Relaxed structures from a DFT study of Zr(NMe2)4 adsorbed on hydroxylated α-Al2O3(0001), with 15.3 bridging OH per nm²

They can include metastable forms and reference structures, such as a clean host or a free molecule. Learned potentials proposed many of the starting structures, and made any amorphous part.

A slab (Al49C8H45N4O84Zr), relaxed in r2SCAN+rVV10 with the first 35 atoms held:
191
Lattice="12.5758 0 0 -6.2879 10.891 0 0 0 31" pbc="T T F"
Al 0.001 0 5
Al 8.085 1.556 5
Al 3.594 3.112 5
Al -0.897 4.668 5
Al 7.187 6.224 5
Al 2.696 7.78 5
Al -1.796 9.335 5
O 11.002 0.59 5.137
O 1.299 1.069 5.137
O 3.871 1.453 5.137
O 6.511 2.146 5.137
O 9.383 2.625 5.137
O -0.621 3.009 5.137
O 2.019 3.702 5.137
O 4.892 4.181 5.137
O 7.464 4.565 5.137
O -2.472 5.258 5.137
O 0.401 5.737 5.137
O 2.972 6.121 5.137
O 5.612 6.814 5.137
O -4.091 7.293 5.137
O -1.519 7.677 5.137
O 1.121 8.369 5.137
O 3.994 8.848 5.137
O 6.565 9.233 5.137
O -3.37 9.925 5.137
O -0.498 10.404 5.137
O 2.074 10.789 5.137
Al 5.391 1.038 6.002
Al 0.899 2.594 6.002
Al 8.984 4.149 6.002
Al 4.492 5.705 6.002
Al 0.001 7.261 6.002
Al -4.49 8.817 6.002
Al 3.594 10.373 6.002
Al 2.696 0.519 6.282
Al 10.779 2.074 6.28
Al 6.289 3.632 6.282
Al 1.798 5.188 6.28
Al -2.694 6.743 6.282
Al 5.391 8.299 6.281
Al 0.898 9.854 6.281
O 4.274 0.067 7.284
O 6.786 0.558 7.275
O 9.597 0.932 7.277
O -0.215 1.62 7.282
O 2.296 2.116 7.277
O 5.102 2.487 7.281
O 7.867 3.179 7.278
O 10.381 3.67 7.276
O 0.614 4.043 7.281
O 3.377 4.734 7.278
O 5.894 5.231 7.278
O 8.701 5.602 7.279
O -1.112 6.287 7.282
O 1.4 6.78 7.28
O 4.21 7.157 7.278
O 6.972 7.848 7.282
O -3.091 8.341 7.279
O -0.282 8.711 7.278
O 2.479 9.398 7.279
O 4.992 9.894 7.278
O -4.774 10.274 7.284
Al 8.081 1.554 8.147
Al 3.591 3.113 8.145
Al -0.902 4.664 8.15
Al 7.192 6.227 8.157
Al 2.698 7.777 8.15
Al -1.793 9.333 8.153
Al 6.286 10.889 8.155
Al 5.381 1.04 8.616
Al 0.895 2.597 8.605
Al 8.978 4.154 8.611
Al 4.501 5.71 8.609
Al -0.001 7.256 8.612
Al -4.49 8.822 8.617
Al 3.588 10.37 8.61
O 4.72 4.077 9.45
O 8.357 0.116 9.456
O 11.185 0.475 9.465
O 1.111 0.992 9.492
O 3.849 1.673 9.475
O 6.694 2.035 9.461
O 9.186 2.516 9.454
O -0.633 3.218 9.461
O 2.214 3.586 9.469
O 7.468 4.794 9.469
O -2.283 5.146 9.464
O 0.22 5.618 9.469
O 2.979 6.343 9.46
O 5.802 6.709 9.471
O 8.305 7.192 9.469
O -1.514 7.899 9.465
O 1.307 8.252 9.465
O 3.808 8.743 9.468
O 6.566 9.465 9.464
O -3.186 9.817 9.476
O -0.684 10.299 9.463
Al 2.686 0.514 10.42
Al 10.743 2.058 10.37
Al 6.304 3.637 10.411
Al 1.815 5.182 10.375
Al -2.682 6.741 10.391
Al 5.394 8.304 10.391
Al 0.902 9.847 10.38
Al -0.014 0.028 10.732
Al 8.042 1.574 10.717
Al 3.644 3.136 10.704
Al -0.907 4.673 10.718
Al 7.173 6.253 10.732
Al 2.674 7.792 10.723
Al -1.816 9.371 10.724
O 5.15 2.659 11.529
O 0.651 4.131 11.541
O 4.077 0.025 11.616
O 6.93 0.431 11.595
H 4.823 0.651 11.605
O 9.575 1.084 11.556
H 1.706 2.644 11.612
O 7.681 3.101 11.627
O 10.509 3.558 11.577
H 8.443 3.704 11.636
O 3.196 4.654 11.613
O 6.039 5.127 11.602
H 3.941 5.279 11.641
O 8.716 5.78 11.575
O -1.3 6.189 11.633
O 1.538 6.647 11.583
O 4.215 7.327 11.575
O 6.771 7.781 11.63
O -2.926 8.226 11.607
O -0.279 8.88 11.569
O 2.267 9.31 11.63
O 5.143 9.786 11.612
O -4.769 10.502 11.582
O -0.5 1.528 11.655
H 0.095 2.286 11.669
H -0.544 6.801 11.651
H 7.517 8.406 11.651
H 3.018 9.927 11.653
O 2.499 2.095 11.76
H 7.323 0.152 12.425
H 1.871 6.364 12.436
H -2.536 7.946 12.439
H 5.548 9.509 12.438
H 9.77 1.318 12.462
H 5.108 2.754 12.508
H -1.787 3.324 12.463
H 0.883 4.179 12.498
H 6.353 4.819 12.455
H 8.868 6.042 12.482
H 4.373 7.603 12.477
H -0.087 9.129 12.473
H -4.62 10.784 12.521
H 6.63 1.747 13.911
H -2.542 10.015 13.898
H 5.332 0.554 13.985
H -0.78 4.378 14.049
H -3.978 8.999 13.957
H -0.535 2.622 14.089
H 2.651 5.301 14.141
N 1.954 0.162 14.238
Zr 2.635 2.16 14.243
N 4.712 2.55 14.237
N 1.231 3.755 14.204
H 0.965 5.849 14.167
C 5.691 1.49 14.423
C -3.496 9.878 14.41
H 6.455 9.946 14.445
C -0.182 3.571 14.503
H 6.196 4.026 14.506
H 4.535 4.617 14.608
C 1.664 5.097 14.566
H -0.003 0.789 14.72
C 5.182 3.774 14.858
C -5.62 10.831 14.872
H 5.922 1.317 15.484
H -3.316 9.648 15.471
H -0.409 3.573 15.578
H 1.72 5.265 15.65
H 5.229 3.694 15.954
H -5.526 10.665 15.955
H 3.936 0.656 16.27
N 2.543 2.244 16.329
H 1.164 3.732 16.861
C 3.383 1.265 16.99
C 1.811 2.988 17.319
H 2.795 0.573 17.614
H 4.127 1.739 17.651
H 1.176 2.332 17.939
H 2.484 3.516 18.016

A slab (Al49C8H45N4O84Zr), relaxed in r2SCAN+rVV10 with the first 35 atoms held:
191
Lattice="12.5758 0 0 -6.2879 10.891 0 0 0 31" pbc="T T F"
Al 0.001 0 5
Al 8.085 1.556 5
Al 3.594 3.112 5
Al -0.897 4.668 5
Al 7.187 6.224 5
Al 2.696 7.78 5
Al -1.796 9.335 5
O 11.002 0.59 5.137
O 1.299 1.069 5.137
O 3.871 1.453 5.137
O 6.511 2.146 5.137
O 9.383 2.625 5.137
O -0.621 3.009 5.137
O 2.019 3.702 5.137
O 4.892 4.181 5.137
O 7.464 4.565 5.137
O -2.472 5.258 5.137
O 0.401 5.737 5.137
O 2.972 6.121 5.137
O 5.612 6.814 5.137
O -4.091 7.293 5.137
O -1.519 7.677 5.137
O 1.121 8.369 5.137
O 3.994 8.848 5.137
O 6.565 9.233 5.137
O -3.37 9.925 5.137
O -0.498 10.404 5.137
O 2.074 10.789 5.137
Al 5.391 1.038 6.002
Al 0.899 2.594 6.002
Al 8.984 4.149 6.002
Al 4.492 5.705 6.002
Al 0.001 7.261 6.002
Al -4.49 8.817 6.002
Al 3.594 10.373 6.002
Al 2.695 0.519 6.282
Al 10.781 2.075 6.281
Al 6.288 3.631 6.281
Al 1.797 5.186 6.282
Al -2.694 6.742 6.281
Al 5.39 8.298 6.281
Al 0.898 9.855 6.279
O 4.277 0.067 7.276
O 6.791 0.561 7.276
O 9.6 0.933 7.277
O -0.213 1.619 7.283
O 2.296 2.112 7.282
O 5.107 2.491 7.279
O 7.869 3.178 7.28
O 10.383 3.671 7.278
O 0.615 4.044 7.276
O 3.378 4.733 7.282
O 5.889 5.228 7.282
O 8.698 5.601 7.279
O -1.115 6.289 7.278
O 1.4 6.782 7.277
O 4.208 7.155 7.28
O 6.966 7.844 7.281
O -3.096 8.338 7.28
O -0.285 8.713 7.276
O 2.48 9.402 7.278
O 4.995 9.891 7.282
O -4.779 10.265 7.279
Al 8.088 1.556 8.148
Al -0.895 4.666 8.15
Al 7.186 6.224 8.147
Al 2.695 7.778 8.144
Al -1.797 9.339 8.147
Al 3.594 3.111 8.158
Al -6.285 10.888 8.154
Al 5.388 1.042 8.609
Al 0.9 2.586 8.617
Al 8.983 4.152 8.612
Al 4.486 5.702 8.616
Al -0.009 7.262 8.61
Al -4.489 8.816 8.613
Al 3.595 10.373 8.609
O 8.365 0.122 9.461
O 11.192 0.476 9.461
O 1.112 0.938 9.477
O 3.874 1.677 9.46
O 6.698 2.033 9.466
O 9.201 2.522 9.464
O -0.619 3.23 9.463
O 2.203 3.595 9.459
O 4.701 4.076 9.475
O 7.455 4.784 9.463
O -2.291 5.15 9.468
O 0.212 5.634 9.461
O 2.972 6.341 9.473
O 5.78 6.701 9.491
O 8.277 7.182 9.466
O -1.528 7.904 9.455
O 1.306 8.257 9.457
O 3.803 8.739 9.461
O 6.575 9.436 9.487
O -3.193 9.839 9.459
O -0.679 10.303 9.458
Al 2.711 0.53 10.406
Al 10.789 2.069 10.383
Al 6.28 3.622 10.386
Al 1.793 5.178 10.387
Al -2.7 6.755 10.411
Al 5.372 8.303 10.396
Al 0.906 9.857 10.379
Al 12.561 -0.001 10.728
Al 8.066 1.578 10.718
Al 3.558 3.113 10.74
Al -0.927 4.697 10.717
Al 7.176 6.226 10.708
Al 2.657 7.79 10.706
Al -1.796 9.354 10.709
O 2.415 1.976 11.541
O -2.97 8.258 11.509
O -0.251 8.872 11.536
O 6.948 0.443 11.612
O 9.609 1.106 11.567
O -0.393 1.534 11.622
H 0.37 2.142 11.6
O 5.115 2.646 11.56
O 7.665 3.098 11.628
O -2.037 3.548 11.61
H 8.419 3.713 11.644
O 0.61 4.218 11.565
O 3.159 4.637 11.644
O 6.052 5.106 11.635
O 8.708 5.759 11.566
O -1.332 6.208 11.63
O 1.545 6.662 11.613
O 4.176 7.364 11.646
O 2.285 9.323 11.619
H -4.608 9.466 11.571
O 5.138 9.769 11.583
H 3.043 9.934 11.614
O -2.214 10.856 11.637
H 4.803 0.608 11.674
H 3.92 5.238 11.695
H -0.6 6.844 11.669
O 6.766 7.736 11.659
O -4.78 10.417 11.732
H 7.356 0.142 12.428
H -1.626 3.277 12.435
H 6.487 4.752 12.416
H 1.969 6.375 12.426
H 6.263 7.473 12.434
H 9.737 1.401 12.468
H 2.499 1.722 12.495
H 5.274 2.845 12.482
H 0.751 4.518 12.463
H 8.908 6.034 12.46
H 4.144 7.889 12.451
H -3.082 8.316 12.48
H -0.09 9.084 12.453
H 5.47 9.657 12.507
H 11.425 0.9 13.805
H 1.828 3.469 13.909
H 0.44 2.377 13.995
H -1.251 8.154 13.97
H -1.551 9.898 13.989
H 3.899 10.545 13.962
H -2.898 6.638 14.143
N 2.319 1.449 14.197
H 7.963 7.092 14.179
N -3.267 8.71 14.207
Zr -4.615 10.329 14.218
N 5.884 9.884 14.251
C 11.142 0.013 14.376
C 1.429 2.576 14.415
H 4.014 2.689 14.365
C -1.849 8.948 14.44
H 4.346 0.959 14.49
C -3.625 7.349 14.57
H 4.556 8.274 14.629
C 3.626 1.735 14.757
H 6.261 7.928 14.957
C 5.498 8.708 15.009
H 10.96 0.293 15.425
H 1.317 2.823 15.481
H -1.586 8.971 15.506
H -3.638 7.171 15.654
H 3.6 1.815 15.854
H 5.34 8.934 16.074
H 0.34 0.945 16.264
N -4.528 10.273 16.308
H -3.149 8.779 16.826
C 0.915 0.348 16.978
C -3.816 9.5 17.292
H 1.499 1.052 17.593
H -6.099 10.754 17.651
H -3.205 10.141 17.949
H -4.502 8.943 17.953

A slab (Al49C8H45N4O84Zr), relaxed in r2SCAN+rVV10 with the first 35 atoms held:
191
Lattice="12.5758 0 0 -6.2879 10.891 0 0 0 31" pbc="T T F"
Al 0.001 0 5
Al 8.085 1.556 5
Al 3.594 3.112 5
Al -0.897 4.668 5
Al 7.187 6.224 5
Al 2.696 7.78 5
Al -1.796 9.335 5
O 11.002 0.59 5.137
O 1.299 1.069 5.137
O 3.871 1.453 5.137
O 6.511 2.146 5.137
O 9.383 2.625 5.137
O -0.621 3.009 5.137
O 2.019 3.702 5.137
O 4.892 4.181 5.137
O 7.464 4.565 5.137
O -2.472 5.258 5.137
O 0.401 5.737 5.137
O 2.972 6.121 5.137
O 5.612 6.814 5.137
O -4.091 7.293 5.137
O -1.519 7.677 5.137
O 1.121 8.369 5.137
O 3.994 8.848 5.137
O 6.565 9.233 5.137
O -3.37 9.925 5.137
O -0.498 10.404 5.137
O 2.074 10.789 5.137
Al 5.391 1.038 6.002
Al 0.899 2.594 6.002
Al 8.984 4.149 6.002
Al 4.492 5.705 6.002
Al 0.001 7.261 6.002
Al -4.49 8.817 6.002
Al 3.594 10.373 6.002
Al 2.694 0.52 6.28
Al 10.781 2.075 6.282
Al 6.289 3.631 6.28
Al 1.797 5.188 6.282
Al -2.695 6.741 6.281
Al 5.39 8.298 6.281
Al 0.9 9.854 6.28
O 4.276 0.067 7.277
O 6.791 0.557 7.277
O 9.601 0.93 7.278
O -0.213 1.622 7.282
O 2.297 2.114 7.28
O 5.109 2.49 7.277
O 7.871 3.174 7.28
O 10.383 3.671 7.279
O 0.613 4.047 7.277
O 3.378 4.734 7.278
O 5.891 5.226 7.277
O 8.698 5.599 7.278
O -1.118 6.292 7.282
O 1.397 6.784 7.278
O 4.207 7.155 7.278
O 6.969 7.845 7.28
O -3.095 8.341 7.281
O -0.287 8.713 7.28
O 2.48 9.399 7.28
O 4.997 9.89 7.283
O -4.778 10.267 7.278
Al 8.093 1.55 8.15
Al 7.185 6.222 8.147
Al -1.798 9.341 8.144
Al 0.003 0.001 8.155
Al 3.595 3.114 8.152
Al -0.897 4.668 8.153
Al 2.696 7.777 8.152
Al 5.393 1.04 8.604
Al 0.898 2.595 8.615
Al 8.983 4.145 8.612
Al 4.485 5.705 8.613
Al -0.01 7.266 8.614
Al -4.493 8.815 8.606
Al 3.6 10.366 8.616
O 3.877 1.686 9.448
O 8.369 0.115 9.466
O 11.198 0.477 9.46
O 1.112 0.948 9.473
O 6.705 2.022 9.462
O 9.205 2.516 9.467
O -0.618 3.234 9.468
O 2.203 3.603 9.455
O 4.704 4.075 9.466
O 7.455 4.771 9.459
O -2.295 5.148 9.469
O 0.205 5.64 9.467
O 2.966 6.341 9.464
O 5.79 6.693 9.472
O 8.282 7.179 9.462
O -1.54 7.909 9.468
O 1.301 8.257 9.469
O 3.809 8.735 9.466
O 6.584 9.438 9.491
O -3.202 9.846 9.464
O -0.681 10.301 9.461
Al 2.713 0.571 10.382
Al 10.796 2.066 10.386
Al 6.284 3.601 10.38
Al 1.79 5.187 10.387
Al -2.717 6.75 10.4
Al 5.39 8.29 10.418
Al 0.906 9.849 10.39
Al 8.077 1.565 10.721
Al 3.569 3.138 10.731
Al -0.934 4.707 10.723
Al 7.138 6.187 10.709
Al 2.676 7.794 10.722
Al -1.808 9.365 10.701
Al 6.281 10.882 10.73
O 2.415 2.012 11.525
O 5.117 2.622 11.54
O -3.048 8.302 11.534
O 6.952 0.434 11.618
O 9.621 1.1 11.572
O -0.388 1.526 11.63
H 0.371 2.138 11.606
O 7.666 3.082 11.628
O -2.034 3.549 11.616
H 8.416 3.7 11.649
O 0.603 4.235 11.574
O 3.164 4.651 11.639
O 6.023 5.065 11.609
O 8.694 5.764 11.557
O -1.357 6.231 11.626
O 1.549 6.669 11.615
O 4.212 7.309 11.575
O -0.286 8.872 11.561
O 2.281 9.316 11.63
H -4.31 9.621 11.572
O 5.149 9.765 11.579
H 3.046 9.919 11.638
O -2.218 10.874 11.622
H 4.803 0.622 11.655
H 3.915 5.27 11.665
H -0.623 6.867 11.67
O 6.744 7.679 11.669
H 7.593 8.135 11.672
O -4.753 10.475 11.746
H 7.367 0.132 12.43
H -1.621 3.273 12.437
H 6.419 4.778 12.435
H 1.957 6.385 12.436
H 9.769 1.382 12.474
H 2.472 1.738 12.466
H 5.303 2.817 12.457
H 0.746 4.54 12.47
H 8.885 5.996 12.466
H 4.382 7.607 12.469
H -3.005 8.348 12.528
H -0.14 9.114 12.475
H 5.459 9.688 12.515
H 1.884 3.504 13.918
H 0.475 2.45 14.05
H 3.977 2.77 14.045
H 4.392 1.054 14.096
H -2.942 6.654 14.146
N 2.333 1.478 14.223
H 7.923 7.136 14.212
H 5.893 7.751 14.224
H 4.285 8.501 14.188
N -3.277 8.734 14.188
N 5.891 9.857 14.229
H -1.574 9.968 14.246
H 4.014 10.815 14.198
H 11.683 1.011 14.281
H -1.228 8.236 14.306
Zr -4.633 10.383 14.252
C 1.476 2.631 14.448
C 3.72 1.808 14.512
C 11.303 0.051 14.639
C -3.651 7.382 14.576
C 5.303 8.586 14.608
C -1.926 9.016 14.65
H 1.384 2.899 15.51
H 3.928 1.907 15.586
H 11.188 0.106 15.732
H -3.629 7.227 15.663
H 5.189 8.473 15.696
H -1.861 9.062 15.747
N -4.591 10.478 16.338
H 7.301 8.481 16.395
H 2.309 1.547 16.777
C -5.006 9.298 17.067
C 2.015 0.631 17.282
H -4.21 8.925 17.732
H 6.692 9.499 17.703
H 1.153 0.866 17.929
H 2.837 0.337 17.955

A slab (Al49C8H45N4O84Zr), relaxed in r2SCAN+rVV10 with the first 35 atoms held:
191
Lattice="12.5758 0 0 -6.2879 10.891 0 0 0 31" pbc="T T F"
Al 0.001 0 5
Al 8.085 1.556 5
Al 3.594 3.112 5
Al -0.897 4.668 5
Al 7.187 6.224 5
Al 2.696 7.78 5
Al -1.796 9.335 5
O 11.002 0.59 5.137
O 1.299 1.069 5.137
O 3.871 1.453 5.137
O 6.511 2.146 5.137
O 9.383 2.625 5.137
O -0.621 3.009 5.137
O 2.019 3.702 5.137
O 4.892 4.181 5.137
O 7.464 4.565 5.137
O -2.472 5.258 5.137
O 0.401 5.737 5.137
O 2.972 6.121 5.137
O 5.612 6.814 5.137
O -4.091 7.293 5.137
O -1.519 7.677 5.137
O 1.121 8.369 5.137
O 3.994 8.848 5.137
O 6.565 9.233 5.137
O -3.37 9.925 5.137
O -0.498 10.404 5.137
O 2.074 10.789 5.137
Al 5.391 1.038 6.002
Al 0.899 2.594 6.002
Al 8.984 4.149 6.002
Al 4.492 5.705 6.002
Al 0.001 7.261 6.002
Al -4.49 8.817 6.002
Al 3.594 10.373 6.002
Al 2.696 0.519 6.282
Al 10.78 2.074 6.281
Al 6.289 3.631 6.281
Al 1.798 5.187 6.281
Al -2.695 6.742 6.28
Al 5.391 8.298 6.281
Al 0.899 9.854 6.28
O 4.275 0.066 7.28
O 6.789 0.558 7.276
O 9.598 0.932 7.278
O -0.216 1.623 7.281
O 2.297 2.12 7.284
O 5.107 2.489 7.279
O 7.869 3.176 7.28
O 10.383 3.67 7.278
O 0.615 4.044 7.28
O 3.377 4.733 7.279
O 5.889 5.224 7.279
O 8.699 5.6 7.278
O -1.115 6.289 7.278
O 1.401 6.78 7.281
O 4.205 7.155 7.28
O 6.972 7.845 7.278
O -3.091 8.338 7.278
O -0.284 8.711 7.278
O 2.479 9.4 7.279
O 4.993 9.894 7.279
O -4.774 10.268 7.277
Al 0.004 0 8.15
Al 3.598 3.114 8.15
Al -0.898 4.667 8.147
Al -1.796 9.335 8.15
Al 8.085 1.553 8.15
Al 7.187 6.223 8.153
Al 2.697 7.779 8.152
Al 5.386 1.038 8.612
Al 0.901 2.596 8.617
Al 8.976 4.148 8.612
Al 4.493 5.703 8.612
Al -0.004 7.262 8.609
Al -4.492 8.816 8.612
Al 3.592 10.37 8.61
O 8.362 0.118 9.463
O 11.184 0.473 9.47
O 1.11 0.959 9.46
O 3.864 1.675 9.462
O 6.695 2.03 9.465
O 9.2 2.518 9.464
O -0.617 3.231 9.472
O 2.202 3.617 9.483
O 4.69 4.069 9.469
O 7.459 4.785 9.461
O -2.291 5.142 9.467
O 0.205 5.629 9.458
O 2.98 6.327 9.483
O 5.799 6.711 9.45
O 8.299 7.186 9.467
O -1.519 7.898 9.465
O 1.307 8.255 9.462
O 3.807 8.738 9.465
O 6.564 9.454 9.463
O -3.185 9.812 9.466
O -0.681 10.298 9.464
Al 2.694 0.517 10.403
Al 10.78 2.069 10.385
Al 6.292 3.625 10.397
Al 1.774 5.194 10.392
Al -2.698 6.74 10.387
Al 5.394 8.29 10.375
Al 0.902 9.849 10.383
Al 12.554 0.015 10.719
Al 8.065 1.573 10.72
Al 3.579 3.117 10.716
Al -0.929 4.683 10.713
Al 7.161 6.226 10.729
Al 2.672 7.786 10.724
Al -1.818 9.355 10.716
O 2.412 2.015 11.54
O 6.011 5.104 11.526
O 6.95 0.433 11.618
O 9.608 1.093 11.57
O -0.419 1.54 11.623
H 0.346 2.141 11.623
O 5.117 2.632 11.567
O 7.656 3.081 11.625
O -2.04 3.55 11.617
O 0.61 4.243 11.617
H 3.953 5.255 11.642
O 8.711 5.76 11.563
O -1.315 6.21 11.626
O 1.55 6.649 11.574
H -0.565 6.83 11.624
O 4.218 7.322 11.581
O 6.768 7.758 11.625
O -2.942 8.221 11.61
H 7.528 8.364 11.639
O -0.279 8.88 11.578
O 2.278 9.314 11.624
O 5.15 9.768 11.618
H 3.03 9.931 11.642
O -4.768 10.425 11.565
O -2.222 10.869 11.624
H 4.794 0.62 11.661
H 8.381 3.725 11.674
O 3.221 4.614 11.766
H 7.379 0.142 12.426
H -1.616 3.256 12.427
H -2.542 7.93 12.433
H 5.589 9.477 12.423
H 9.762 1.38 12.47
H 2.55 2.026 12.501
H 5.346 2.903 12.457
H 0.657 4.716 12.45
H 5.889 4.938 12.482
H 8.866 5.989 12.478
H 1.802 6.408 12.493
H 4.35 7.696 12.451
H -0.153 9.219 12.464
H -4.553 10.675 12.463
H 6.362 6.603 13.813
H 3.723 0.74 13.912
H 1.351 8.095 13.937
H 1.179 0.958 13.997
H 0.51 2.568 14.069
H -0.137 6.01 14.124
N 5.383 4.749 14.214
H 3.066 7.923 14.217
N 2.597 2.498 14.328
H 7.448 4.313 14.293
N 1.984 6.109 14.274
H 6.411 2.912 14.399
Zr 3.295 4.453 14.374
H 4.702 6.744 14.356
C 1.277 1.927 14.506
C 5.622 6.16 14.496
C 2.092 7.534 14.521
C 3.642 1.537 14.664
H 4.62 2.031 14.711
C 6.496 3.956 14.708
H 0.639 4.533 14.708
C 0.692 5.63 14.742
H 5.95 6.323 15.532
H 3.477 1.075 15.647
H 1.038 1.757 15.566
H 1.944 7.776 15.584
H 6.565 3.989 15.806
H 0.504 5.914 15.788
N 3.227 4.454 16.458
H 3.744 6.502 16.485
H 2.611 2.498 16.904
C 3.514 5.683 17.169
C 2.882 3.423 17.407
H 2.658 6.003 17.786
H 4.373 5.574 17.851
H 2.028 3.726 18.036
H 3.713 3.201 18.097

The free adsorbate (C8H24N4Zr), relaxed in r2SCAN+rVV10:
37
C8H24N4Zr
Zr 0.041 0.036 0.013
C -0.737 2.648 -1.457
N -1.187 1.356 -0.985
C -2.541 1.071 -1.405
H -0.777 2.721 -2.555
H -1.356 3.465 -1.056
H 0.295 2.834 -1.148
H -3.252 1.813 -1.013
H -2.857 0.086 -1.051
H -2.64 1.075 -2.502
C 2.243 0.368 -1.901
N 2.005 0.384 -0.473
C 3.195 0.677 0.287
H 2.963 -0.41 -2.196
H 1.31 0.169 -2.449
H 2.627 1.332 -2.268
H 2.97 0.684 1.355
H 3.614 1.661 0.026
H 3.986 -0.067 0.111
C -1.079 1.228 2.793
N -0.257 0.327 2.022
C 0.429 -0.644 2.85
H -1.585 1.934 2.133
H -0.482 1.804 3.516
H -1.847 0.689 3.37
H 1.024 -1.33 2.233
H 1.12 -0.166 3.56
H -0.272 -1.261 3.434
C -1.688 -2.476 0.15
N -0.504 -1.904 -0.453
C 0.181 -2.852 -1.3
H -2.17 -1.756 0.82
H -2.431 -2.776 -0.605
H -1.453 -3.371 0.747
H 1.078 -2.405 -1.734
H 0.494 -3.748 -0.741
H -0.457 -3.197 -2.128
